Relaxed structures from a DFT study of Pd on Al's site in Al2O3 (R-3c)

They can include metastable forms and reference structures, such as a clean host or a free molecule. Learned potentials proposed many of the starting structures, and made any amorphous part.

A periodic cell (Al75O114Pd, charge -1, net moment 2 μB), relaxed in HSE06:
190
Lattice="4.7596 10.9917 -4.3321 7.1393 -9.6178 -4.3321 -11.8989 -1.374 -4.3321" pbc="T T T"
O 0.821 -1.416 -11.782
Al 0.001 0.019 -11.047
Al 0 -2.748 -10.613
Al -2.383 1.373 -10.593
Al 2.383 1.373 -10.588
O -0.913 4.116 -9.752
O -3.08 5.37 -9.755
O -3.112 -5.391 -9.743
O -0.934 -4.12 -9.717
O -3.139 -2.868 -9.706
O 1.656 -2.87 -9.717
O -0.722 -1.253 -9.717
O 4.026 -1.262 -9.746
O -3.3 -0.004 -9.746
O 1.466 0.03 -9.706
O 6.207 -0.002 -9.749
O -0.733 1.268 -9.743
O 4.033 1.263 -9.747
O -3.108 2.857 -9.747
O 1.649 2.86 -9.749
Al -4.756 -5.496 -8.904
Al 0.003 -5.49 -8.904
Al -2.376 -1.379 -8.904
Al 2.374 -1.375 -8.904
Al 7.141 -1.371 -8.902
Al -4.763 2.748 -8.902
Al -0.002 2.745 -8.904
Al 4.754 2.749 -8.904
Al -2.38 6.876 -8.912
Al -4.761 -8.242 -8.428
Al -2.376 -4.119 -8.413
Al 2.375 -4.12 -8.413
Al -4.755 -0.001 -8.426
Al 0.001 -0.005 -8.413
Al 4.756 -0.003 -8.426
Al 9.522 0.005 -8.425
Al -2.378 4.122 -8.428
Al 2.372 4.109 -8.437
Al -4.757 8.239 -8.425
O -3.836 -9.604 -7.574
O -6.411 -8.351 -7.585
O -1.65 -8.352 -7.583
O -4.031 -6.759 -7.586
O 0.725 -6.758 -7.576
O -6.209 -5.497 -7.585
O -1.459 -5.497 -7.574
O 3.305 -5.493 -7.575
O -4.03 -4.238 -7.575
O 0.727 -4.235 -7.566
O 5.489 -4.233 -7.587
O -6.397 -2.634 -7.591
O -1.652 -2.634 -7.566
O 3.11 -2.637 -7.574
O 7.856 -2.642 -7.574
O -3.835 -1.371 -7.576
O 0.925 -1.374 -7.566
O 5.678 -1.375 -7.583
O -6.407 -0.111 -7.581
O -1.651 -0.11 -7.574
O 3.11 -0.115 -7.575
O 7.853 -0.108 -7.581
O -4.028 1.483 -7.583
O 0.725 1.487 -7.575
O 5.487 1.482 -7.581
O 10.245 1.501 -7.574
O -6.213 2.734 -7.581
O -1.458 2.748 -7.587
O 3.297 2.735 -7.591
O 8.057 2.756 -7.574
O -4.02 4.003 -7.574
O 0.724 4.004 -7.585
O 5.485 4.002 -7.585
O -1.647 5.606 -7.585
O 3.091 5.583 -7.628
O -3.823 6.865 -7.574
O 0.916 6.866 -7.583
O -1.641 8.132 -7.574
O -4.02 9.741 -7.581
O 10.335 -1.329 -7.45
O -6.397 5.493 -7.45
Al -7.129 -6.872 -6.74
Al -2.382 -6.87 -6.743
Al 2.378 -6.865 -6.739
Al 9.502 -2.756 -6.715
Al -4.754 -2.748 -6.739
Al 0 -2.748 -6.725
Al 4.761 -2.75 -6.743
Al -7.14 1.376 -6.741
Al -2.379 1.376 -6.743
Al 2.377 1.37 -6.739
Al 7.141 1.374 -6.741
Al -4.744 5.485 -6.715
Al -0.007 5.489 -6.74
Al 4.735 5.47 -6.748
Al -2.381 9.616 -6.741
Al 2.357 -9.607 -6.256
Al -4.759 -5.496 -6.26
Al -0.002 -5.497 -6.254
Al 4.759 -5.496 -6.26
Al -7.119 -1.359 -6.256
Al -2.38 -1.372 -6.254
Al 2.381 -1.375 -6.254
Al 7.139 -1.371 -6.256
Al -9.517 2.746 -6.261
Al -4.762 2.746 -6.256
Al 0 2.748 -6.26
Al 4.762 2.723 -6.256
Al -2.379 6.873 -6.261
Al 2.353 6.86 -6.268
Al 7.161 6.852 -6.268
O 3.932 6.544 -5.478
O 6.646 8.377 -5.478
O 3.962 -9.694 -5.407
O 1.637 -8.121 -5.417
O 6.408 -8.1 -5.423
O -0.925 -6.876 -5.423
O 3.833 -6.865 -5.416
O -3.115 -5.611 -5.427
O 1.651 -5.603 -5.411
O 6.411 -5.597 -5.42
O -5.483 -4.009 -5.416
O -0.726 -4.01 -5.41
O 4.037 -4.014 -5.427
O -3.298 -2.75 -5.411
O -7.996 -2.706 -5.407
O 1.457 -2.746 -5.41
O 6.217 -2.75 -5.417
O -10.246 -1.481 -5.411
O -5.472 -1.479 -5.417
O -0.73 -1.488 -5.41
O 4.038 -1.485 -5.423
O -7.865 0.121 -5.417
O -3.113 0.118 -5.423
O 1.647 0.11 -5.411
O 6.409 0.113 -5.415
O -10.439 1.376 -5.415
O -5.682 1.372 -5.415
O -0.922 1.381 -5.427
O 3.835 1.357 -5.417
O -7.865 2.64 -5.414
O -3.107 2.637 -5.417
O 1.649 2.631 -5.416
O 6.417 2.628 -5.417
O -5.466 4.211 -5.374
O -0.738 4.229 -5.42
O 4.034 4.156 -5.407
O -3.295 5.497 -5.411
O 1.431 5.478 -5.423
O 6.22 5.493 -5.411
O -0.732 6.759 -5.415
O 1.647 8.355 -5.411
Al 4.754 -8.247 -4.58
Al -2.376 -4.133 -4.574
Al 2.388 -4.114 -4.574
Al -9.518 -0.003 -4.57
Al -4.756 0.005 -4.572
Al -0.011 0.003 -4.574
Al 4.762 -0.005 -4.572
Al -2.381 4.125 -4.572
Al 2.386 4.119 -4.58
Pd 4.76 8.244 -4.629
Al 2.377 -6.868 -4.093
Al -4.757 -2.746 -4.093
Al 0 -2.748 -4.068
Al 4.775 -2.748 -4.105
Al -7.14 1.378 -4.094
Al -2.387 1.387 -4.105
Al 2.38 1.371 -4.093
Al -0.001 5.494 -4.096
Al 4.754 5.497 -4.093
O 3.115 -5.388 -3.251
O 3.139 -2.863 -3.296
O -4.037 -1.255 -3.253
O -1.47 0.028 -3.296
O 3.311 0.002 -3.253
O -4.04 1.273 -3.259
O 0.728 1.27 -3.251
O -1.654 2.867 -3.253
O 0.918 4.119 -3.252
O 0.926 -4.125 -3.24
O -1.656 -2.861 -3.24
O 0.73 -1.257 -3.24
O -6.22 0.003 -3.249
O 3.104 2.851 -3.242
O 3.097 5.374 -3.241
Al 2.415 -1.382 -2.416
Al -2.39 -1.339 -2.416
Al -0.003 2.758 -2.407
Al 0.005 0.028 -1.936
O -1.058 -1.181 -1.146

A periodic cell (Al75O114Pd, charge +1), relaxed in HSE06:
190
Lattice="4.7596 10.9917 -4.3321 7.1393 -9.6178 -4.3321 -11.8989 -1.374 -4.3321" pbc="T T T"
Al 0.003 -0.001 -11.09
Al 0.009 -2.757 -10.601
Al -2.377 1.386 -10.601
Al 2.383 1.373 -10.591
O -3.116 -5.386 -9.75
O -3.113 -2.867 -9.76
O -0.721 -1.263 -9.76
O -3.306 0.007 -9.76
O 1.463 -0.006 -9.75
O -0.929 -4.117 -9.74
O 1.652 -2.861 -9.749
O 4.035 -1.263 -9.747
O 6.218 0 -9.749
O -0.73 1.254 -9.74
O 4.031 1.26 -9.747
O -3.108 2.861 -9.749
O 1.65 2.854 -9.746
O -0.923 4.118 -9.748
O -3.108 5.383 -9.749
Al -2.38 -1.374 -9.019
Al -4.773 -5.502 -8.908
Al 0.001 -5.497 -8.905
Al 2.392 -1.383 -8.908
Al 7.138 -1.376 -8.911
Al 0 2.749 -8.905
Al 4.76 2.747 -8.905
Al -4.758 2.762 -8.908
Al -2.389 6.867 -8.903
Al -4.759 -8.245 -8.424
Al -2.4 -4.164 -8.448
Al 2.386 -4.126 -8.429
Al -4.786 0.038 -8.448
Al 0.046 0.003 -8.448
Al 4.76 0 -8.424
Al 9.519 0 -8.432
Al -2.379 4.129 -8.429
Al 2.38 4.11 -8.422
Al -4.759 8.244 -8.424
O -3.838 -9.618 -7.581
O -6.409 -8.356 -7.581
O -1.654 -8.356 -7.58
O -4.031 -6.758 -7.581
O 0.726 -6.758 -7.58
O -6.217 -5.495 -7.582
O -1.46 -5.497 -7.58
O 3.304 -5.497 -7.582
O -4.032 -4.234 -7.583
O 0.737 -4.242 -7.583
O 5.488 -4.234 -7.583
O -1.605 -2.651 -7.623
O -6.421 -2.64 -7.583
O 3.107 -2.637 -7.582
O 7.866 -2.636 -7.587
O -3.873 -1.407 -7.623
O 0.923 -1.375 -7.583
O 5.682 -1.373 -7.581
O 10.441 -1.373 -7.583
O -6.41 -0.11 -7.58
O -1.662 -0.065 -7.623
O 3.108 -0.113 -7.581
O 7.869 -0.112 -7.583
O -4.03 1.486 -7.583
O 0.73 1.484 -7.58
O 5.488 1.484 -7.581
O 10.247 1.485 -7.583
O -6.216 2.748 -7.581
O 3.304 2.745 -7.58
O 8.063 2.749 -7.587
O -1.455 2.759 -7.583
O -4.03 4.009 -7.582
O 0.73 4.007 -7.58
O 5.488 4.008 -7.58
O -6.412 5.607 -7.581
O -1.651 5.61 -7.582
O 3.111 5.603 -7.581
O -3.838 6.87 -7.583
O 0.924 6.866 -7.579
O -6.41 8.13 -7.587
O -1.657 8.133 -7.579
O -4.032 9.73 -7.58
Al 9.517 -2.751 -6.758
Al 7.138 1.376 -6.758
Al -7.141 -6.868 -6.742
Al -2.381 -6.875 -6.736
Al 2.378 -6.867 -6.738
Al -4.809 -2.79 -6.726
Al 0.061 -2.771 -6.726
Al 4.759 -2.751 -6.742
Al -7.143 1.377 -6.736
Al -2.391 1.438 -6.726
Al 2.384 1.375 -6.736
Al -4.757 5.496 -6.742
Al -0.002 5.492 -6.738
Al 4.762 5.491 -6.735
Al -2.385 9.618 -6.735
Al -4.757 -5.512 -6.256
Al -0.001 -5.505 -6.256
Al 4.758 -5.496 -6.257
Al -7.147 -1.369 -6.256
Pd -2.38 -1.374 -6.343
Al 2.392 -1.364 -6.256
Al 7.127 -1.378 -6.269
Al -9.521 2.745 -6.259
Al -4.775 2.753 -6.256
Al 0.008 2.752 -6.256
Al 4.758 2.75 -6.259
Al -2.379 6.868 -6.257
Al 7.14 6.871 -6.257
Al 2.379 -9.615 -6.249
Al 2.378 6.868 -6.249
O 4.033 -9.73 -5.42
O 1.65 -8.132 -5.415
O 6.41 -8.134 -5.417
O -0.924 -6.872 -5.414
O 3.836 -6.87 -5.417
O -3.107 -5.617 -5.412
O 1.65 -5.608 -5.415
O 6.408 -5.611 -5.415
O -5.492 -4.02 -5.413
O -0.725 -4.002 -5.421
O 4.031 -4.01 -5.417
O -3.331 -2.814 -5.408
O -8.061 -2.747 -5.415
O 1.468 -2.747 -5.413
O 6.215 -2.748 -5.417
O -10.247 -1.486 -5.415
O -5.483 -1.494 -5.421
O -0.657 -1.479 -5.408
O 4.034 -1.485 -5.416
O -7.869 0.114 -5.414
O 1.658 0.117 -5.413
O 6.418 0.114 -5.408
O -3.151 0.17 -5.407
O -10.443 1.374 -5.414
O -5.69 1.377 -5.412
O -0.932 1.373 -5.421
O 3.842 1.375 -5.414
O -7.872 2.639 -5.414
O -3.115 2.644 -5.413
O 1.654 2.635 -5.414
O 6.413 2.643 -5.418
O -5.491 4.236 -5.416
O -0.728 4.232 -5.415
O 4.032 4.234 -5.414
O -3.303 5.496 -5.417
O 1.457 5.494 -5.415
O 6.216 5.499 -5.415
O -0.729 6.756 -5.417
O 4.03 6.759 -5.417
O 1.651 8.357 -5.42
O 6.412 8.356 -5.417
O 3.836 9.616 -5.42
Al 4.759 -8.243 -4.579
Al -2.361 -4.154 -4.553
Al 2.386 -4.129 -4.571
Al -9.52 0 -4.573
Al -4.797 -0.001 -4.553
Al 0.018 0.032 -4.553
Al 4.758 -0.001 -4.573
Al -2.377 4.13 -4.571
Al 2.38 4.122 -4.573
Al 4.761 8.243 -4.579
Al 2.378 -6.87 -4.092
Al -4.774 -2.752 -4.065
Al 0.011 -2.759 -4.065
Al 4.753 -2.752 -4.097
Al -7.149 1.379 -4.089
Al -2.376 1.388 -4.065
Al 2.39 1.379 -4.089
Al 0 5.494 -4.092
Al 4.759 5.495 -4.092
O 3.109 -5.385 -3.25
O -1.652 -2.86 -3.26
O 3.107 -2.861 -3.25
O -4.03 -1.262 -3.26
O -1.457 -0.001 -3.26
O 0.924 -4.128 -3.247
O 0.731 -1.26 -3.247
O -6.222 0 -3.249
O 3.304 0.002 -3.248
O -4.034 1.262 -3.247
O 0.731 1.266 -3.249
O -1.647 2.864 -3.247
O 3.11 2.862 -3.248
O 0.924 4.123 -3.248
O 3.109 5.384 -3.249
Al -2.38 -1.374 -2.412
Al 2.383 -1.374 -2.406
Al 0.003 2.752 -2.403
Al 0.003 -0.001 -1.917

A periodic cell (Al75O114Pd, net moment 1 μB), relaxed in HSE06:
190
Lattice="4.7596 10.9917 -4.3321 7.1393 -9.6178 -4.3321 -11.8989 -1.374 -4.3321" pbc="T T T"
Al -0.01 0.026 -11.054
Al -2.387 1.374 -10.59
Al 2.384 1.372 -10.592
Al -0.036 -2.748 -10.541
O -0.912 4.115 -9.751
O -3.078 5.372 -9.756
O -3.113 -5.395 -9.741
O -0.935 -4.131 -9.717
O -3.143 -2.871 -9.701
O 1.641 -2.863 -9.744
O 4.027 -1.262 -9.749
O -0.729 -1.249 -9.72
O -3.305 -0.002 -9.745
O 1.455 0.003 -9.747
O 6.213 -0.001 -9.747
O -0.733 1.266 -9.746
O 4.031 1.261 -9.748
O -3.108 2.858 -9.748
O 1.653 2.856 -9.748
Al -4.76 -5.501 -8.902
Al -0.001 -5.501 -8.896
Al -2.391 -1.376 -8.895
Al 2.377 -1.374 -8.906
Al 7.132 -1.376 -8.899
Al 0.002 2.746 -8.905
Al 4.758 2.746 -8.906
Al -4.758 2.751 -8.907
Al -2.367 6.869 -8.914
Al -4.718 8.247 -8.456
Al -4.757 -8.245 -8.428
Al -2.382 -4.122 -8.402
Al 2.375 -4.123 -8.418
Al -4.76 0.002 -8.422
Al -0.004 -0.002 -8.412
Al 4.756 -0.001 -8.425
Al 9.492 0.006 -8.405
Al -2.376 4.121 -8.429
Al 2.378 4.116 -8.428
O -3.836 -9.615 -7.581
O -6.408 -8.358 -7.585
O -1.649 -8.357 -7.582
O -4.028 -6.763 -7.583
O 0.729 -6.758 -7.58
O -6.208 -5.5 -7.587
O -1.458 -5.5 -7.571
O 3.3 -5.498 -7.585
O -4.03 -4.241 -7.57
O 0.728 -4.235 -7.575
O 5.485 -4.236 -7.588
O -6.397 -2.633 -7.591
O -1.651 -2.634 -7.569
O 3.105 -2.637 -7.585
O 7.85 -2.642 -7.572
O -3.836 -1.368 -7.573
O 0.922 -1.374 -7.577
O 5.674 -1.375 -7.583
O -6.408 -0.108 -7.58
O -1.654 -0.109 -7.573
O 3.105 -0.112 -7.585
O 7.843 -0.107 -7.576
O -4.031 1.489 -7.582
O 0.728 1.485 -7.582
O 5.483 1.487 -7.582
O 10.246 1.49 -7.577
O -6.217 2.74 -7.583
O -1.458 2.748 -7.584
O 3.301 2.745 -7.584
O 8.06 2.749 -7.579
O -4.029 4.012 -7.583
O 0.727 4.006 -7.583
O 5.489 4.008 -7.584
O -1.649 5.606 -7.584
O 3.103 5.599 -7.598
O -3.828 6.869 -7.58
O 0.919 6.868 -7.58
O -1.642 8.131 -7.576
O -4.023 9.733 -7.585
O -6.424 5.547 -7.533
O -6.368 8.161 -7.542
O 10.317 -1.322 -7.417
Al 4.76 5.49 -6.759
Al -7.124 -6.874 -6.743
Al -2.379 -6.875 -6.738
Al 2.38 -6.87 -6.74
Al 4.756 -2.752 -6.746
Al 9.48 -2.769 -6.704
Al -4.754 -2.749 -6.739
Al 0.002 -2.748 -6.729
Al -7.14 1.374 -6.736
Al -2.381 1.377 -6.739
Al 2.378 1.373 -6.741
Al 7.132 1.378 -6.736
Al -4.739 5.498 -6.726
Al -0.007 5.488 -6.74
Al -2.377 9.617 -6.74
Al 2.372 -9.615 -6.256
Al -4.754 -5.498 -6.258
Al 0 -5.497 -6.252
Al 4.761 -5.498 -6.263
Al -7.116 -1.361 -6.26
Al -2.378 -1.371 -6.251
Al 2.381 -1.373 -6.259
Al -9.518 2.741 -6.258
Al -4.76 2.748 -6.259
Al -0.002 2.747 -6.26
Al 4.757 2.74 -6.26
Al -2.376 6.875 -6.261
Al 2.346 6.867 -6.273
Al 7.173 6.854 -6.275
Al 7.129 -1.37 -6.25
O 3.973 6.661 -5.451
O 6.627 8.373 -5.474
O 4.009 -9.72 -5.409
O 1.648 -8.129 -5.416
O 6.414 -8.124 -5.42
O -0.921 -6.874 -5.416
O 3.837 -6.87 -5.418
O -3.108 -5.612 -5.416
O 1.654 -5.606 -5.414
O 6.412 -5.608 -5.419
O -5.477 -4.01 -5.415
O -0.724 -4.01 -5.409
O 4.036 -4.015 -5.432
O 6.216 -2.753 -5.416
O -7.997 -2.716 -5.413
O -3.296 -2.749 -5.41
O 1.458 -2.746 -5.416
O -10.237 -1.486 -5.416
O -5.471 -1.48 -5.416
O -0.727 -1.487 -5.409
O 4.036 -1.484 -5.427
O -7.863 0.118 -5.418
O -3.108 0.116 -5.414
O 1.651 0.111 -5.415
O 6.406 0.118 -5.413
O -10.439 1.371 -5.417
O -5.68 1.376 -5.414
O -0.922 1.377 -5.419
O 3.835 1.371 -5.417
O -7.868 2.637 -5.414
O -3.11 2.638 -5.418
O 1.648 2.633 -5.417
O 6.41 2.638 -5.417
O -5.489 4.233 -5.414
O -0.735 4.231 -5.419
O 4.026 4.211 -5.414
O -3.303 5.499 -5.416
O 1.443 5.488 -5.419
O 6.214 5.501 -5.414
O -0.731 6.757 -5.415
O 1.652 8.354 -5.4
O 3.775 9.707 -5.446
Al 4.761 -8.243 -4.577
Al -2.375 -4.127 -4.577
Al 2.391 -4.115 -4.583
Al -9.515 -0.001 -4.574
Al -4.755 0.005 -4.571
Al -0.002 0.001 -4.577
Al 4.759 -0.002 -4.575
Al -2.383 4.122 -4.575
Al 2.369 4.119 -4.575
Pd 4.754 8.239 -4.54
Al 2.382 -6.87 -4.095
Al -4.757 -2.745 -4.093
Al 0.004 -2.746 -4.08
Al 4.778 -2.748 -4.106
Al -7.138 1.373 -4.091
Al -2.38 1.378 -4.095
Al 2.383 1.374 -4.096
Al -0.006 5.494 -4.094
Al 4.743 5.458 -4.103
O 3.118 -5.388 -3.252
O 3.139 -2.865 -3.294
O -1.458 0.01 -3.264
O 3.313 0.003 -3.257
O -4.032 1.264 -3.251
O 0.732 1.266 -3.252
O -1.652 2.862 -3.252
O 0.919 4.12 -3.252
O 0.931 -4.118 -3.244
O -1.652 -2.86 -3.24
O -4.032 -1.261 -3.247
O 0.736 -1.261 -3.243
O -6.215 0.001 -3.249
O 3.107 2.859 -3.249
O 3.099 5.384 -3.245
Al -2.387 -1.362 -2.414
Al 2.417 -1.384 -2.431
Al -0.002 2.752 -2.408
Al 0.021 0.019 -1.941

A periodic cell (Al75O114Pd, charge -1, net moment 2 μB), relaxed in HSE06:
190
Lattice="4.7596 10.9917 -4.3321 7.1393 -9.6178 -4.3321 -11.8989 -1.374 -4.3321" pbc="T T T"
Al 0.002 0 -11.075
Al 0 -2.748 -10.604
Al -2.377 1.369 -10.591
Al 2.382 1.374 -10.586
O -3.11 -5.381 -9.754
O -0.924 -4.122 -9.763
O -3.11 -2.859 -9.756
O 1.652 -2.862 -9.763
O -0.727 -1.261 -9.763
O 4.03 -1.258 -9.755
O -3.305 -0.004 -9.755
O 1.459 0.001 -9.756
O -0.725 1.262 -9.754
O 6.21 0.001 -9.744
O 4.031 1.263 -9.743
O -3.1 2.849 -9.738
O 1.65 2.856 -9.747
O -0.919 4.118 -9.748
O -3.102 5.377 -9.744
Al -4.756 -5.493 -8.904
Al -0.001 -5.492 -8.916
Al -2.375 -1.376 -8.916
Al 2.376 -1.378 -8.916
Al 7.124 -1.374 -8.893
Al -4.752 2.734 -8.893
Al 0.001 2.743 -8.904
Al 4.761 2.746 -8.902
Al -2.382 6.868 -8.905
Al -4.753 -8.245 -8.426
Al -2.373 -4.122 -8.426
Al 2.376 -4.117 -8.426
Al -4.758 -0.003 -8.425
Al -0.002 -0.006 -8.426
Al 4.757 0 -8.425
Al 9.511 -0.009 -8.423
Al -2.383 4.117 -8.426
Al 2.378 4.124 -8.427
Al -4.763 8.254 -8.423
O -3.834 -9.611 -7.574
O -6.397 -8.367 -7.58
O -1.649 -8.357 -7.58
O -4.033 -6.759 -7.583
O 0.733 -6.765 -7.586
O -6.207 -5.495 -7.581
O -1.466 -5.527 -7.624
O 3.3 -5.492 -7.583
O -4.026 -4.234 -7.583
O 0.722 -4.243 -7.612
O 5.49 -4.236 -7.583
O -6.407 -2.637 -7.583
O -1.656 -2.626 -7.612
O 3.139 -2.629 -7.624
O 7.861 -2.638 -7.574
O -3.845 -1.375 -7.586
O 0.934 -1.376 -7.612
O 5.682 -1.373 -7.581
O 10.443 -1.377 -7.588
O -6.401 -0.107 -7.578
O -1.673 -0.09 -7.624
O 3.112 -0.105 -7.586
O 7.862 -0.108 -7.57
O -4.032 1.484 -7.58
O 0.726 1.481 -7.583
O 5.488 1.475 -7.578
O 10.248 1.481 -7.586
O -6.217 2.74 -7.57
O -1.457 2.75 -7.583
O 3.3 2.745 -7.583
O 8.066 2.743 -7.582
O -4.026 4.004 -7.574
O 0.725 4 -7.581
O 5.491 3.978 -7.574
O -6.409 5.609 -7.588
O -1.667 5.601 -7.58
O 3.107 5.603 -7.587
O 0.857 6.828 -7.59
O -3.841 6.872 -7.586
O -6.413 8.132 -7.588
O -1.657 8.13 -7.582
O -4.024 9.732 -7.57
Al -7.116 -6.88 -6.741
Al -2.383 -6.869 -6.741
Al 2.383 -6.87 -6.736
Al -4.76 -2.751 -6.736
Al 4.76 -2.751 -6.741
Al 0 -2.748 -6.717
Al 9.518 -2.747 -6.743
Al -7.139 1.374 -6.737
Al -2.377 1.376 -6.741
Al 2.378 1.376 -6.736
Al 7.14 1.373 -6.737
Al -4.76 5.493 -6.743
Al -0.02 5.481 -6.741
Al 4.755 5.467 -6.73
Al -2.38 9.617 -6.737
Al 2.37 -9.616 -6.258
Al -4.758 -5.495 -6.257
Al -0.001 -5.515 -6.283
Al 4.758 -5.496 -6.257
Al -7.132 -1.367 -6.258
Al -2.395 -1.364 -6.283
Al 2.397 -1.366 -6.283
Al 7.138 -1.373 -6.254
Al -4.76 2.746 -6.254
Al 0.001 2.746 -6.257
Al 4.762 2.738 -6.258
Al -9.516 2.752 -6.258
Al -2.385 6.87 -6.258
Al 7.15 6.835 -6.25
Al 2.345 6.878 -6.25
O -0.821 -4.08 -5.548
O 1.564 -2.794 -5.548
O -0.743 -1.372 -5.548
O 4.024 -9.726 -5.415
O 1.652 -8.137 -5.413
O 6.414 -8.124 -5.412
O -0.923 -6.884 -5.424
O 3.843 -6.879 -5.423
O -3.119 -5.619 -5.416
O 1.654 -5.623 -5.424
O 6.412 -5.604 -5.416
O -5.498 -4.011 -5.423
O 4.046 -4.014 -5.416
O -8.055 -2.744 -5.415
O -3.316 -2.743 -5.424
O 6.221 -2.748 -5.415
O -10.23 -1.462 -5.369
O -5.493 -1.484 -5.413
O 4.043 -1.48 -5.424
O -7.863 0.117 -5.412
O -3.12 0.119 -5.424
O 1.663 0.121 -5.424
O 6.41 0.111 -5.411
O -10.437 1.387 -5.406
O -5.681 1.373 -5.411
O -0.926 1.388 -5.416
O 3.841 1.376 -5.413
O -7.864 2.634 -5.423
O -3.111 2.638 -5.415
O 1.656 2.644 -5.423
O 6.413 2.628 -5.412
O -5.488 4.231 -5.423
O -0.733 4.232 -5.416
O 4.031 4.225 -5.415
O -3.304 5.492 -5.422
O 1.449 5.494 -5.412
O 6.229 5.468 -5.369
O -0.742 6.755 -5.406
O 4.03 6.753 -5.426
O 1.621 8.358 -5.369
O 6.416 8.356 -5.426
O 3.834 9.621 -5.426
Al 4.762 -8.246 -4.573
Al -2.382 -4.117 -4.573
Al 2.377 -4.127 -4.573
Al -9.511 0.012 -4.561
Al -4.761 -0.001 -4.57
Al 0.006 -0.001 -4.573
Al 4.76 0.001 -4.57
Al -2.384 4.123 -4.572
Al 2.38 4.124 -4.573
Al 4.76 8.243 -4.597
Al 2.385 -6.867 -4.086
Al -4.759 -2.755 -4.086
Al 4.758 -2.751 -4.095
Al -7.138 1.376 -4.093
Al -2.377 1.374 -4.095
Al 2.374 1.376 -4.086
Al -0.002 5.501 -4.093
Al 4.771 5.493 -4.091
Pd 0 -2.748 -4.036
O 3.178 -5.42 -3.258
O 3.113 -2.859 -3.255
O -1.46 0.003 -3.255
O -4.032 1.265 -3.251
O 0.726 1.339 -3.258
O 3.113 5.386 -3.254
O 1.058 -4.316 -3.187
O -1.886 -2.881 -3.187
O -4.06 -1.249 -3.242
O 0.828 -1.048 -3.187
O -6.226 0.005 -3.246
O 3.329 0.018 -3.242
O -1.657 2.867 -3.249
O 3.11 2.865 -3.25
O 0.925 4.139 -3.248
Al -2.402 -1.356 -2.398
Al 2.407 -1.365 -2.398
Al -0.002 2.772 -2.409
Al 0.025 0.026 -1.917
